Relaxed surfaces of LiTa3O8 (P21/c)

Miller indices refer to the conventional cell with roughly a = 7.4 Å, b = 5.0 Å, c = 15.2 Å, beta = 107.3°. A slab's termination, or an adsorbate's site, needn't be the most stable one. Unless it was free, the lattice is the bulk crystal's, which may come from another functional.

A (001) slab with H added as an adsorbate (1 H, 4 Li, 32 O and 12 Ta atoms, net moment 1 μB), relaxed in r2SCAN with the first 14 atoms held:
49
Lattice="5.0446 0 0 0 7.4632 0 0 0 30.6253" pbc="T T F"
O 1.845 6.993 6.179
O 4.644 0.947 7.474
Ta 1.231 7.39 7.73
O 2.072 1.774 8.157
O 0.241 5.72 8.211
Li 1.129 3.526 8.334
O 4.305 3.374 8.913
Ta 3.732 1.559 9.006
O 2.869 6.89 8.956
Ta 3.856 5.275 9.379
O 2.095 4.396 9.904
O 0.29 0.654 9.973
O 2.91 1.596 10.892
O 4.666 5.402 10.995
Ta 1.293 0.657 11.598
Ta 1.368 4.469 11.689
O 0.379 2.798 11.78
O 1.985 6.404 11.777
O 2.925 3.889 12.565
O 4.722 0.436 12.66
Ta 3.803 2.144 12.908
Li 3.847 6.079 12.97
O 2.146 1.337 13.329
O 0.55 4.986 13.505
O 4.474 2.473 14.614
O 2.869 6.126 14.8
Li 1.184 1.389 15.16
Ta 1.208 5.299 15.212
O 0.317 7.025 15.505
O 2.106 3.582 15.574
O 3.022 1.06 16.351
Ta 3.684 2.984 16.425
O 4.652 4.674 16.35
Ta 3.713 6.811 16.501
O 0.374 2.079 17.148
O 2.112 5.85 17.267
O 2.963 3.031 18.221
O 4.63 6.797 18.203
Ta 1.203 2.236 18.764
Ta 1.195 5.986 19.054
O 2.171 0.542 19.249
O 0.766 4.102 19.22
Li 3.977 3.809 19.756
O 4.811 1.797 20.002
O 2.901 5.602 20.267
Ta 3.821 0.173 20.435
O 0.355 6.537 20.681
H 2.576 5.449 21.167
O 3.209 0.494 22.01

A (001) slab with H added as an adsorbate (1 H, 4 Li, 32 O and 12 Ta atoms, net moment 1 μB), relaxed in r2SCAN with the first 14 atoms held:
49
Lattice="5.0446 0 0 0 7.4632 0 0 0 30.6253" pbc="T T F"
O 1.845 6.993 6.179
O 4.644 0.947 7.474
Ta 1.231 7.39 7.73
O 2.072 1.774 8.157
O 0.241 5.72 8.211
Li 1.129 3.526 8.334
O 4.305 3.374 8.913
Ta 3.732 1.559 9.006
O 2.869 6.89 8.956
Ta 3.856 5.275 9.379
O 2.095 4.396 9.904
O 0.29 0.654 9.973
O 2.91 1.596 10.892
O 4.666 5.402 10.995
Ta 1.294 0.659 11.599
Ta 1.37 4.471 11.688
O 0.38 2.8 11.784
O 1.988 6.406 11.781
O 2.927 3.896 12.564
O 4.727 0.439 12.668
Ta 3.806 2.149 12.915
Li 3.847 6.078 12.966
O 2.147 1.338 13.331
O 0.558 4.986 13.511
O 4.458 2.491 14.616
O 2.891 6.127 14.847
Li 1.183 1.402 15.148
Ta 1.236 5.252 15.213
O 0.344 7.016 15.535
O 2.112 3.566 15.563
O 3.066 1.034 16.382
O 4.674 4.671 16.379
Ta 3.701 2.977 16.463
Ta 3.774 6.801 16.517
O 0.386 2.04 17.112
O 2.134 5.812 17.27
O 2.888 3.059 18.231
O 4.698 6.797 18.264
Ta 1.143 2.224 18.749
Ta 1.309 5.907 19.019
O 2.094 0.522 19.183
O 0.699 4.132 19.243
Li 3.856 3.942 19.759
O 4.753 1.732 20.011
O 2.916 5.717 20.018
Ta 3.683 0.144 20.371
O 0.367 6.546 20.817
H 0.992 6.909 21.472
O 2.929 0.471 21.899

A (001) slab with H added as an adsorbate (1 H, 4 Li, 32 O and 12 Ta atoms, net moment 1 μB), relaxed in r2SCAN with the first 14 atoms held:
49
Lattice="5.0446 0 0 0 7.4632 0 0 0 30.6253" pbc="T T F"
O 1.845 6.993 6.179
O 4.644 0.947 7.474
Ta 1.231 7.39 7.73
O 2.072 1.774 8.157
O 0.241 5.72 8.211
Li 1.129 3.526 8.334
O 4.305 3.374 8.913
Ta 3.732 1.559 9.006
O 2.869 6.89 8.956
Ta 3.856 5.275 9.379
O 2.095 4.396 9.904
O 0.29 0.654 9.973
O 2.91 1.596 10.892
O 4.666 5.402 10.995
Ta 1.286 0.659 11.6
Ta 1.363 4.481 11.69
O 0.399 2.792 11.779
O 2.011 6.412 11.766
O 2.929 3.892 12.557
O 4.73 0.437 12.665
Ta 3.799 2.149 12.9
Li 3.837 6.086 12.957
O 2.157 1.329 13.336
O 0.565 5.002 13.511
O 4.478 2.494 14.599
O 2.883 6.153 14.818
Li 1.207 1.39 15.144
Ta 1.237 5.283 15.221
O 0.332 7.037 15.526
O 2.119 3.594 15.567
O 3.033 1.053 16.359
Ta 3.72 2.984 16.419
O 4.657 4.698 16.373
Ta 3.755 6.816 16.499
O 0.408 2.048 17.092
O 2.123 5.857 17.262
O 2.958 3.032 18.216
O 4.672 6.829 18.261
Ta 1.224 2.192 18.701
Ta 1.333 5.887 19.091
O 2.209 0.499 19.161
O 0.755 4.08 19.217
Li 3.918 3.925 19.687
O 4.825 1.665 19.981
O 2.982 5.63 19.993
Ta 3.872 0.025 20.232
O 0.41 6.514 20.688
O 3.068 0.36 21.908
H 2.198 0.043 22.176

A (001) slab (4 Li, 32 O and 12 Ta atoms), relaxed in RPBE:
48
Lattice="5.1272 0 0 0 7.6476 0 0 0 30.9783" pbc="T T F"
O 1.855 7.102 7.406
O 4.776 0.892 8.789
Ta 1.293 7.483 8.998
O 2.165 1.705 9.428
O 0.271 5.814 9.496
Li 1.205 3.459 9.716
O 4.377 3.387 10.175
O 2.942 6.938 10.222
Ta 3.833 1.547 10.311
Ta 3.952 5.329 10.658
O 0.315 0.69 11.341
O 2.157 4.457 11.265
O 2.964 1.578 12.195
O 4.758 5.486 12.287
Ta 1.346 0.664 12.956
Ta 1.413 4.58 13.053
O 2.005 6.563 13.131
O 0.41 2.909 13.178
O 2.974 3.949 13.929
O 4.841 0.499 14.051
Ta 3.893 2.214 14.314
Li 3.943 6.324 14.465
O 2.23 1.359 14.704
O 0.61 5.131 14.93
O 4.518 2.517 16.048
O 2.897 6.289 16.275
Li 1.184 1.324 16.513
Ta 1.234 5.434 16.664
O 0.286 7.148 16.927
O 2.153 3.699 17.049
O 3.123 1.084 17.848
O 4.717 4.739 17.8
Ta 3.714 3.068 17.925
Ta 3.781 6.983 18.022
O 0.369 2.161 18.691
O 2.163 6.07 18.783
O 4.812 6.958 19.637
O 2.97 3.191 19.713
Ta 1.175 2.318 20.32
Ta 1.294 6.101 20.667
O 2.185 0.709 20.756
O 0.75 4.261 20.803
Li 3.923 4.189 21.263
O 4.856 1.833 21.482
O 2.963 5.943 21.551
Ta 3.834 0.164 21.98
O 0.351 6.755 22.189
O 3.272 0.545 23.572

A (001) slab with H added as an adsorbate (1 H, 4 Li, 32 O and 12 Ta atoms, net moment 1 μB), relaxed in RPBE with the first 38 atoms held:
49
Lattice="5.1272 0 0 0 7.6476 0 0 0 30.9783" pbc="T T F"
O 1.855 7.102 6.156
O 4.776 0.892 7.539
Ta 1.293 7.483 7.748
O 2.165 1.705 8.178
O 0.271 5.814 8.246
Li 1.205 3.459 8.466
O 4.377 3.387 8.925
O 2.942 6.938 8.972
Ta 3.833 1.547 9.061
Ta 3.952 5.329 9.408
O 2.157 4.457 10.015
O 0.315 0.69 10.091
O 2.964 1.578 10.945
O 4.758 5.486 11.037
Ta 1.346 0.664 11.706
Ta 1.413 4.58 11.803
O 0.41 2.909 11.928
O 2.005 6.563 11.881
O 2.974 3.949 12.679
O 4.841 0.499 12.801
Ta 3.893 2.214 13.064
Li 3.943 6.324 13.215
O 2.23 1.359 13.454
O 0.61 5.131 13.68
O 4.518 2.517 14.798
O 2.897 6.289 15.025
Li 1.184 1.324 15.263
Ta 1.234 5.434 15.414
O 0.286 7.148 15.677
O 2.153 3.699 15.799
O 4.717 4.739 16.55
O 3.123 1.084 16.598
Ta 3.714 3.068 16.675
Ta 3.781 6.983 16.772
O 0.369 2.161 17.441
O 2.163 6.07 17.533
O 4.812 6.958 18.387
O 2.97 3.191 18.463
Ta 1.203 2.338 19.041
Ta 1.322 6.115 19.382
O 2.235 0.631 19.512
O 0.789 4.262 19.54
Li 3.947 4.227 19.865
O 4.869 1.718 20.274
O 3.005 5.902 20.312
Ta 3.865 0.112 20.62
O 0.349 6.741 20.964
O 3.205 0.499 22.371
H 2.372 0.124 22.701

A (001) slab with H added as an adsorbate (1 H, 4 Li, 32 O and 12 Ta atoms, net moment 1 μB), relaxed in RPBE with the first 38 atoms held:
49
Lattice="5.1272 0 0 0 7.6476 0 0 0 30.9783" pbc="T T F"
O 1.855 7.102 6.156
O 4.776 0.892 7.539
Ta 1.293 7.483 7.748
O 2.165 1.705 8.178
O 0.271 5.814 8.246
Li 1.205 3.459 8.466
O 4.377 3.387 8.925
O 2.942 6.938 8.972
Ta 3.833 1.547 9.061
Ta 3.952 5.329 9.408
O 2.157 4.457 10.015
O 0.315 0.69 10.091
O 2.964 1.578 10.945
O 4.758 5.486 11.037
Ta 1.346 0.664 11.706
Ta 1.413 4.58 11.803
O 0.41 2.909 11.928
O 2.005 6.563 11.881
O 2.974 3.949 12.679
O 4.841 0.499 12.801
Ta 3.893 2.214 13.064
Li 3.943 6.324 13.215
O 2.23 1.359 13.454
O 0.61 5.131 13.68
O 4.518 2.517 14.798
O 2.897 6.289 15.025
Li 1.184 1.324 15.263
Ta 1.234 5.434 15.414
O 0.286 7.148 15.677
O 2.153 3.699 15.799
O 4.717 4.739 16.55
O 3.123 1.084 16.598
Ta 3.714 3.068 16.675
Ta 3.781 6.983 16.772
O 0.369 2.161 17.441
O 2.163 6.07 17.533
O 4.812 6.958 18.387
O 2.97 3.191 18.463
Ta 1.205 2.335 19.04
Ta 1.322 6.107 19.385
O 2.232 0.639 19.548
O 0.783 4.259 19.537
Li 3.943 4.238 19.85
O 4.87 1.72 20.273
O 2.994 5.898 20.312
Ta 3.87 0.116 20.636
O 0.329 6.727 20.958
O 3.253 0.498 22.412
H 3.865 0.593 23.158

A (001) slab with H2O added as an adsorbate (2 H, 8 Li, 65 O and 24 Ta atoms), relaxed in r2SCAN with the first 28 atoms held:
99
Lattice="5.0446 7.4632 0 -5.0446 7.4632 0 0 0 30.6253" pbc="T T F"
O -3.192 6.993 6.179
O 1.853 6.993 6.178
O -0.396 0.941 7.477
O -0.396 8.404 7.477
Ta -3.803 7.39 7.73
Ta 1.242 7.39 7.73
O 0.247 5.722 8.209
O -2.964 9.236 8.157
O 2.081 9.236 8.157
O 0.246 13.185 8.21
Li 1.141 3.524 8.335
Li 1.139 10.988 8.334
O -0.727 3.371 8.916
O -0.729 10.834 8.916
O -2.172 6.884 8.957
O 2.873 6.885 8.958
Ta -1.304 9.021 9.009
Ta 3.741 9.021 9.009
Ta -1.179 5.273 9.378
Ta -1.18 12.736 9.379
O -2.941 4.393 9.906
O 2.103 4.392 9.906
O 0.298 0.654 9.975
O 0.298 8.117 9.975
O -2.132 9.057 10.891
O 2.912 9.058 10.891
O -0.369 5.399 10.993
O -0.369 12.863 10.994
Ta -3.749 8.117 11.602
Ta 1.298 8.119 11.6
Ta 1.371 4.475 11.69
Ta 1.374 11.935 11.691
O 0.398 2.795 11.793
O -3.028 6.406 11.767
O 2.017 6.408 11.764
O 0.401 10.257 11.782
O -2.106 3.882 12.564
O -2.111 11.352 12.56
O -0.312 7.904 12.657
O 4.729 7.904 12.66
Ta -1.237 2.147 12.927
Ta -1.24 9.611 12.908
Li -1.204 6.095 12.97
Li 3.848 6.083 12.971
O -2.887 8.788 13.333
O 2.16 8.793 13.339
O 0.558 5.011 13.499
O 0.573 12.453 13.505
O -0.559 2.451 14.638
O -0.575 9.933 14.608
O -2.17 6.134 14.796
O 2.873 6.141 14.786
Li -3.835 8.812 15.143
Ta 1.221 5.324 15.207
Li 1.188 8.868 15.16
Ta 1.239 12.735 15.218
O 2.084 3.584 15.541
O -4.724 7.012 15.481
O 0.3 7.034 15.485
O 2.134 11.036 15.574
O -0.41 4.688 16.342
O -2.039 8.518 16.33
O -0.413 12.126 16.326
O 3.04 8.515 16.372
Ta -1.406 10.452 16.422
Ta -1.321 2.974 16.462
Ta -1.326 6.812 16.511
Ta 3.752 6.803 16.504
O 0.354 9.526 17.099
O 0.362 2.127 17.249
O -2.932 5.858 17.245
O 2.109 5.876 17.231
O -0.352 6.841 18.18
O -2.124 10.544 18.181
O 2.903 10.537 18.213
O -0.339 14.238 18.163
Ta 1.156 9.654 18.715
Ta 1.196 2.223 18.898
Ta -3.802 5.883 19.106
Ta 1.288 5.92 19.083
O -2.898 8.009 19.128
O 0.635 4.158 19.174
O 2.143 8.042 19.172
O 0.681 11.531 19.229
Li -1.212 3.963 19.702
O -0.315 1.733 19.943
O -0.279 9.159 19.856
Li -1.267 11.25 19.885
O -2.127 5.675 19.975
O 2.915 5.679 19.98
Ta -1.246 7.488 20.312
Ta 3.761 7.517 20.405
O 0.364 6.521 20.661
O 0.368 13.986 20.651
O -2.817 10.237 20.893
H -2.505 9.391 21.435
H 1.707 3.339 21.477
O -1.936 8.089 21.817
O 3.163 7.884 21.973

A (001) slab with H2O added as an adsorbate (2 H, 8 Li, 65 O and 24 Ta atoms), relaxed in r2SCAN with the first 28 atoms held:
99
Lattice="5.0446 7.4632 0 -5.0446 7.4632 0 0 0 30.6253" pbc="T T F"
O -3.192 6.993 6.179
O 1.853 6.993 6.178
O -0.396 0.941 7.477
O -0.396 8.404 7.477
Ta -3.803 7.39 7.73
Ta 1.242 7.39 7.73
O 0.247 5.722 8.209
O -2.964 9.236 8.157
O 2.081 9.236 8.157
O 0.246 13.185 8.21
Li 1.141 3.524 8.335
Li 1.139 10.988 8.334
O -0.727 3.371 8.916
O -0.729 10.834 8.916
O -2.172 6.884 8.957
O 2.873 6.885 8.958
Ta -1.304 9.021 9.009
Ta 3.741 9.021 9.009
Ta -1.179 5.273 9.378
Ta -1.18 12.736 9.379
O -2.941 4.393 9.906
O 2.103 4.392 9.906
O 0.298 0.654 9.975
O 0.298 8.117 9.975
O -2.132 9.057 10.891
O 2.912 9.058 10.891
O -0.369 5.399 10.993
O -0.369 12.863 10.994
Ta -3.744 8.119 11.6
Ta 1.294 8.118 11.603
Ta 1.374 4.471 11.693
Ta 1.371 11.939 11.689
O 0.401 2.792 11.778
O -3.025 6.408 11.763
O 2.014 6.406 11.768
O 0.398 10.26 11.798
O -2.113 3.89 12.562
O -2.104 11.346 12.564
O -0.316 7.908 12.664
O 4.733 7.902 12.654
Ta -1.238 2.146 12.903
Ta -1.235 9.614 12.938
Li -1.192 6.08 12.971
Li 3.834 6.096 12.961
O -2.883 8.795 13.34
O 2.159 8.787 13.331
O 0.576 4.977 13.508
O 0.546 12.486 13.494
O -0.573 2.464 14.601
O -0.553 9.916 14.651
O -2.182 6.148 14.777
O 2.865 6.137 14.797
Li 1.215 8.781 15.12
Ta 1.249 5.217 15.229
Li -3.837 8.904 15.176
Ta 1.207 12.796 15.2
O -4.752 7.048 15.504
O 0.329 7.003 15.48
O 2.069 11.058 15.528
O 2.148 3.562 15.58
O -0.423 4.658 16.312
O 2.984 8.514 16.31
O -0.422 12.178 16.341
Ta -1.429 2.983 16.41
O -1.994 8.513 16.373
Ta -1.275 6.805 16.475
Ta 3.697 6.809 16.492
Ta -1.254 10.417 16.503
O 0.339 2.06 17.1
O -2.947 5.877 17.215
O 2.099 5.85 17.251
O 0.351 9.648 17.311
O -0.356 6.752 18.162
O 4.641 6.876 18.218
O -2.178 10.533 18.213
O 2.916 10.529 18.157
Ta 1.141 2.195 18.711
Ta -3.767 5.906 19.022
Ta 1.237 9.693 19.026
Ta 1.211 5.871 19.102
O 2.137 7.977 19.148
O 0.566 11.659 19.113
O -2.931 8.042 19.17
O 0.65 4.056 19.253
Li -1.236 11.413 19.69
O -0.306 1.662 19.878
Li -1.328 3.735 19.924
O -0.349 9.179 19.94
O -2.171 5.676 19.969
O 2.909 5.663 19.958
Ta 3.826 7.444 20.263
Ta -1.316 7.505 20.4
O 0.345 6.518 20.652
O 2.152 10.279 20.748
O 0.337 13.968 20.654
H 1.688 10.904 21.313
O 3.139 7.874 21.938
O -1.912 7.874 21.97
H 2.597 8.663 22.081

A (001) slab with NH3 added as an adsorbate (3 H, 8 Li, 1 N, 64 O and 24 Ta atoms), relaxed in r2SCAN with the first 28 atoms held:
100
Lattice="5.0446 7.4632 0 -5.0446 7.4632 0 0 0 30.6253" pbc="T T F"
O -3.192 6.993 6.179
O 1.853 6.993 6.178
O -0.396 0.941 7.477
O -0.396 8.404 7.477
Ta -3.803 7.39 7.73
Ta 1.242 7.39 7.73
O 0.247 5.722 8.209
O -2.964 9.236 8.157
O 2.081 9.236 8.157
O 0.246 13.185 8.21
Li 1.141 3.524 8.335
Li 1.139 10.988 8.334
O -0.727 3.371 8.916
O -0.729 10.834 8.916
O -2.172 6.884 8.957
O 2.873 6.885 8.958
Ta -1.304 9.021 9.009
Ta 3.741 9.021 9.009
Ta -1.179 5.273 9.378
Ta -1.18 12.736 9.379
O -2.941 4.393 9.906
O 2.103 4.392 9.906
O 0.298 0.654 9.975
O 0.298 8.117 9.975
O -2.132 9.057 10.891
O 2.912 9.058 10.891
O -0.369 5.399 10.993
O -0.369 12.863 10.994
Ta -3.749 8.118 11.602
Ta 1.299 8.119 11.601
Ta 1.371 4.474 11.69
Ta 1.374 11.935 11.691
O 0.399 2.794 11.792
O -3.03 6.406 11.767
O 2.018 6.409 11.763
O 0.4 10.257 11.783
O -2.106 3.883 12.563
O -2.11 11.351 12.561
O -0.314 7.905 12.657
O 4.729 7.905 12.66
Ta -1.236 2.147 12.929
Ta -1.24 9.611 12.911
Li -1.204 6.092 12.967
Li 3.85 6.082 12.968
O -2.887 8.789 13.334
O 2.159 8.795 13.339
O 0.559 5.01 13.496
O 0.572 12.448 13.506
O -0.558 2.452 14.639
O -0.581 9.933 14.616
O -2.173 6.132 14.787
O 2.878 6.142 14.776
Li -3.838 8.808 15.141
Ta 1.225 5.333 15.201
Li 1.198 8.878 15.164
Ta 1.24 12.727 15.22
O 2.079 3.586 15.548
O -4.722 7.008 15.477
O 0.301 7.04 15.468
O 2.134 11.034 15.579
O -0.412 4.695 16.333
O -2.049 8.522 16.332
O -0.417 12.122 16.327
O 3.042 8.518 16.367
Ta -1.415 10.45 16.426
Ta -1.31 2.974 16.47
Ta -1.325 6.815 16.497
Ta 3.755 6.807 16.499
O 0.342 9.526 17.116
O -2.928 5.872 17.243
O 2.112 5.878 17.212
O 0.362 2.134 17.259
O -0.346 6.847 18.155
O -2.129 10.546 18.203
O 2.899 10.533 18.213
O -0.338 14.24 18.16
Ta 1.154 9.652 18.727
Ta 1.189 2.232 18.925
O 0.597 4.17 19.133
Ta -3.777 5.912 19.109
Ta 1.259 5.924 19.056
O -2.905 8.028 19.189
O 2.132 8.031 19.157
O 0.702 11.556 19.2
Li -1.232 3.992 19.68
Li -1.178 11.397 19.678
O -0.346 1.711 19.926
O -0.274 9.196 19.902
O -2.115 5.689 19.978
O 2.9 5.652 19.963
Ta -1.238 7.51 20.375
Ta 3.744 7.494 20.394
O 0.382 6.521 20.645
O 0.353 13.975 20.652
N 1.891 2.826 21.142
H 2.189 3.779 21.346
H 1.001 2.725 21.628
H -2.533 9.623 21.625
O -1.829 7.934 21.949
O 3.153 7.874 21.963

A (001) slab with NH3 added as an adsorbate (3 H, 8 Li, 1 N, 64 O and 24 Ta atoms), relaxed in r2SCAN with the first 28 atoms held:
100
Lattice="5.0446 7.4632 0 -5.0446 7.4632 0 0 0 30.6253" pbc="T T F"
O -3.192 6.993 6.179
O 1.853 6.993 6.178
O -0.396 0.941 7.477
O -0.396 8.404 7.477
Ta -3.803 7.39 7.73
Ta 1.242 7.39 7.73
O 0.247 5.722 8.209
O -2.964 9.236 8.157
O 2.081 9.236 8.157
O 0.246 13.185 8.21
Li 1.141 3.524 8.335
Li 1.139 10.988 8.334
O -0.727 3.371 8.916
O -0.729 10.834 8.916
O -2.172 6.884 8.957
O 2.873 6.885 8.958
Ta -1.304 9.021 9.009
Ta 3.741 9.021 9.009
Ta -1.179 5.273 9.378
Ta -1.18 12.736 9.379
O -2.941 4.393 9.906
O 2.103 4.392 9.906
O 0.298 0.654 9.975
O 0.298 8.117 9.975
O -2.132 9.057 10.891
O 2.912 9.058 10.891
O -0.369 5.399 10.993
O -0.369 12.863 10.994
Ta -3.742 8.118 11.601
Ta 1.291 8.119 11.605
Ta 1.376 4.476 11.689
Ta 1.372 11.935 11.687
O 0.399 2.801 11.788
O -3.025 6.406 11.764
O 2.016 6.41 11.765
O 0.4 10.257 11.793
O -2.107 3.888 12.558
O -2.11 11.353 12.564
O -0.315 7.906 12.665
O 4.731 7.904 12.656
Ta -1.241 2.144 12.909
Ta -1.239 9.616 12.934
Li -1.209 6.09 12.972
Li 3.855 6.09 12.977
O -2.889 8.789 13.337
O 2.161 8.788 13.336
O 0.583 5.016 13.515
O 0.553 12.468 13.493
O -0.551 2.446 14.615
O -0.593 9.942 14.635
O -2.171 6.131 14.804
O 2.904 6.146 14.829
Ta 1.248 5.312 15.22
Li -3.829 8.782 15.155
Li 1.207 8.94 15.155
Ta 1.252 12.689 15.197
O -4.706 6.988 15.534
O 0.341 7.053 15.485
O 2.133 11.001 15.464
O 2.091 3.585 15.565
O -0.406 4.71 16.322
O -2.031 8.505 16.335
Ta -1.292 2.966 16.435
O 3.061 8.504 16.394
O -0.391 12.101 16.375
Ta -1.256 6.816 16.494
Ta 3.772 6.8 16.538
Ta -1.427 10.436 16.492
O 0.314 9.482 17.134
O 0.356 2.194 17.224
O -2.906 5.819 17.223
O 2.152 5.862 17.285
O 2.726 10.675 18.038
O -0.332 6.787 18.184
O -2.164 10.497 18.245
O -0.29 14.283 18.249
Ta 1.139 9.655 18.734
Ta 1.101 2.199 18.989
Ta -3.735 5.849 18.959
O -2.917 7.982 19.096
Ta 1.393 5.977 19.179
O 2.099 8.057 19.182
O 0.626 11.569 19.219
O 0.82 4.148 19.341
O -0.807 1.975 19.433
Li -1.181 3.959 19.555
Li -1.212 11.474 19.797
O -2.134 5.654 19.918
O -0.31 9.199 19.925
O 3.039 5.863 20.051
Ta -1.246 7.491 20.303
Ta 3.935 7.792 20.428
O 0.368 6.536 20.68
O 0.443 13.914 20.79
N 0.81 1.674 21.068
H -3.936 6.713 21.448
H 0.311 2.359 21.628
H -3.479 8.746 21.634
O -1.996 7.711 21.863
O 3.155 8.223 21.894

A (001) slab with NH3 added as an adsorbate (3 H, 8 Li, 1 N, 64 O and 24 Ta atoms), relaxed in r2SCAN with the first 28 atoms held:
100
Lattice="5.0446 7.4632 0 -5.0446 7.4632 0 0 0 30.6253" pbc="T T F"
O -3.192 6.993 6.179
O 1.853 6.993 6.178
O -0.396 0.941 7.477
O -0.396 8.404 7.477
Ta -3.803 7.39 7.73
Ta 1.242 7.39 7.73
O 0.247 5.722 8.209
O -2.964 9.236 8.157
O 2.081 9.236 8.157
O 0.246 13.185 8.21
Li 1.141 3.524 8.335
Li 1.139 10.988 8.334
O -0.727 3.371 8.916
O -0.729 10.834 8.916
O -2.172 6.884 8.957
O 2.873 6.885 8.958
Ta -1.304 9.021 9.009
Ta 3.741 9.021 9.009
Ta -1.179 5.273 9.378
Ta -1.18 12.736 9.379
O -2.941 4.393 9.906
O 2.103 4.392 9.906
O 0.298 0.654 9.975
O 0.298 8.117 9.975
O -2.132 9.057 10.891
O 2.912 9.058 10.891
O -0.369 5.399 10.993
O -0.369 12.863 10.994
Ta -3.748 8.117 11.6
Ta 1.296 8.114 11.601
Ta 1.37 4.471 11.696
Ta 1.37 11.943 11.693
O 0.403 2.787 11.769
O -3.025 6.408 11.765
O 2.017 6.404 11.764
O 0.397 10.261 11.795
O -2.112 3.892 12.559
O -2.102 11.343 12.562
O -0.315 7.904 12.662
O 4.733 7.899 12.652
Ta -1.239 2.148 12.891
Ta -1.237 9.61 12.923
Li -1.184 6.076 12.988
Li 3.83 6.092 12.953
O -2.88 8.793 13.339
O 2.16 8.786 13.325
O 0.57 4.97 13.5
O 0.554 12.487 13.509
O -0.56 2.483 14.578
O -0.528 9.898 14.64
O 2.842 6.134 14.767
O -2.197 6.162 14.807
Li 1.212 8.713 15.101
Ta 1.248 5.166 15.238
Li -3.828 8.939 15.175
Ta 1.197 12.802 15.225
O 0.307 6.973 15.524
O 2.071 11.075 15.528
O 0.265 14.522 15.496
O 2.179 3.54 15.566
O 2.971 8.521 16.231
O -0.43 4.643 16.31
Ta -1.43 2.972 16.391
Ta 3.663 6.816 16.443
O -2.009 8.519 16.417
O -0.42 12.191 16.362
Ta -1.309 6.794 16.504
Ta -1.162 10.388 16.486
O 0.358 2.053 17.058
O 2.095 5.753 17.186
O -3.003 5.902 17.273
O 0.389 9.633 17.304
O 2.941 10.525 18.144
O -0.416 6.698 18.207
O 4.566 6.964 18.21
O -2.081 10.56 18.221
Ta 1.275 2.189 18.613
O 2.054 7.84 18.768
Ta 1.218 5.855 19.016
Ta 1.275 9.717 19.092
O 0.715 4.025 19.188
Ta -3.792 5.991 19.152
O -2.862 8.016 19.17
O 0.678 11.631 19.287
Li -1.206 11.547 19.671
O -0.117 1.713 19.855
Li -1.178 3.498 19.88
O 2.888 5.766 19.922
Ta 3.642 7.727 19.993
O -0.302 9.148 19.962
O -2.211 5.696 20.091
Ta -1.262 7.477 20.435
O 2.536 9.423 20.534
O 0.184 14.146 20.581
O 0.41 6.51 20.663
H 2.016 6.987 21.989
O -1.814 7.872 22.023
N 2.977 7.33 22.085
H 3.55 6.613 22.517
H 2.962 8.162 22.664

A (001) slab with NH3 added as an adsorbate (3 H, 8 Li, 1 N, 64 O and 24 Ta atoms), relaxed in r2SCAN with the first 28 atoms held:
100
Lattice="5.0446 7.4632 0 -5.0446 7.4632 0 0 0 30.6253" pbc="T T F"
O -3.192 6.993 6.179
O 1.853 6.993 6.178
O -0.396 0.941 7.477
O -0.396 8.404 7.477
Ta -3.803 7.39 7.73
Ta 1.242 7.39 7.73
O 0.247 5.722 8.209
O -2.964 9.236 8.157
O 2.081 9.236 8.157
O 0.246 13.185 8.21
Li 1.141 3.524 8.335
Li 1.139 10.988 8.334
O -0.727 3.371 8.916
O -0.729 10.834 8.916
O -2.172 6.884 8.957
O 2.873 6.885 8.958
Ta -1.304 9.021 9.009
Ta 3.741 9.021 9.009
Ta -1.179 5.273 9.378
Ta -1.18 12.736 9.379
O -2.941 4.393 9.906
O 2.103 4.392 9.906
O 0.298 0.654 9.975
O 0.298 8.117 9.975
O -2.132 9.057 10.891
O 2.912 9.058 10.891
O -0.369 5.399 10.993
O -0.369 12.863 10.994
Ta -3.746 8.119 11.601
Ta 1.295 8.118 11.602
Ta 1.374 4.472 11.691
Ta 1.371 11.938 11.69
O 0.4 2.794 11.783
O -3.027 6.409 11.763
O 2.015 6.407 11.767
O 0.399 10.258 11.792
O -2.11 3.889 12.561
O -2.106 11.347 12.564
O -0.316 7.905 12.661
O 4.731 7.905 12.657
Ta -1.24 2.148 12.91
Ta -1.236 9.611 12.929
Li -1.195 6.083 12.969
Li 3.842 6.092 12.968
O -2.885 8.795 13.339
O 2.157 8.789 13.334
O 0.572 4.986 13.506
O 0.559 12.474 13.496
O -0.581 2.47 14.616
O -0.558 9.916 14.64
O -2.167 6.143 14.776
O 2.871 6.134 14.787
Li 1.205 8.812 15.143
Ta 1.24 5.267 15.219
Li -3.847 8.88 15.164
Ta 1.224 12.797 15.201
O -4.745 7.041 15.468
O 0.322 7.01 15.477
O 2.078 11.05 15.548
O 2.133 3.573 15.579
O -0.418 4.66 16.326
O 2.996 8.523 16.333
O -0.413 12.159 16.333
Ta -1.415 2.988 16.425
O -2.004 8.519 16.367
Ta -1.291 6.808 16.499
Ta 3.72 6.817 16.498
Ta -1.312 10.439 16.469
O 0.342 2.064 17.115
O -2.934 5.879 17.213
O 2.116 5.873 17.243
O 0.361 9.6 17.258
O -0.338 6.778 18.159
O -2.146 10.534 18.213
O 2.915 10.548 18.202
O -0.346 14.312 18.155
Ta 1.154 2.19 18.726
Ta 1.188 9.698 18.923
Ta -3.786 5.925 19.057
Ta 1.266 5.913 19.108
O 0.596 11.636 19.134
O 0.703 4.094 19.2
O -2.912 8.032 19.158
O 2.139 8.029 19.187
Li -1.178 3.929 19.684
Li -1.236 11.46 19.682
O -0.276 1.736 19.9
O -0.344 9.175 19.926
O -2.145 5.653 19.965
O 2.929 5.693 19.978
Ta -1.301 7.496 20.394
Ta 3.805 7.514 20.373
O 0.381 13.988 20.644
O 0.353 6.514 20.652
N 1.897 10.294 21.139
H 2.191 11.247 21.347
H 2.518 9.627 21.622
H 1.008 10.187 21.622
O 3.217 7.94 21.947
O -1.891 7.877 21.963
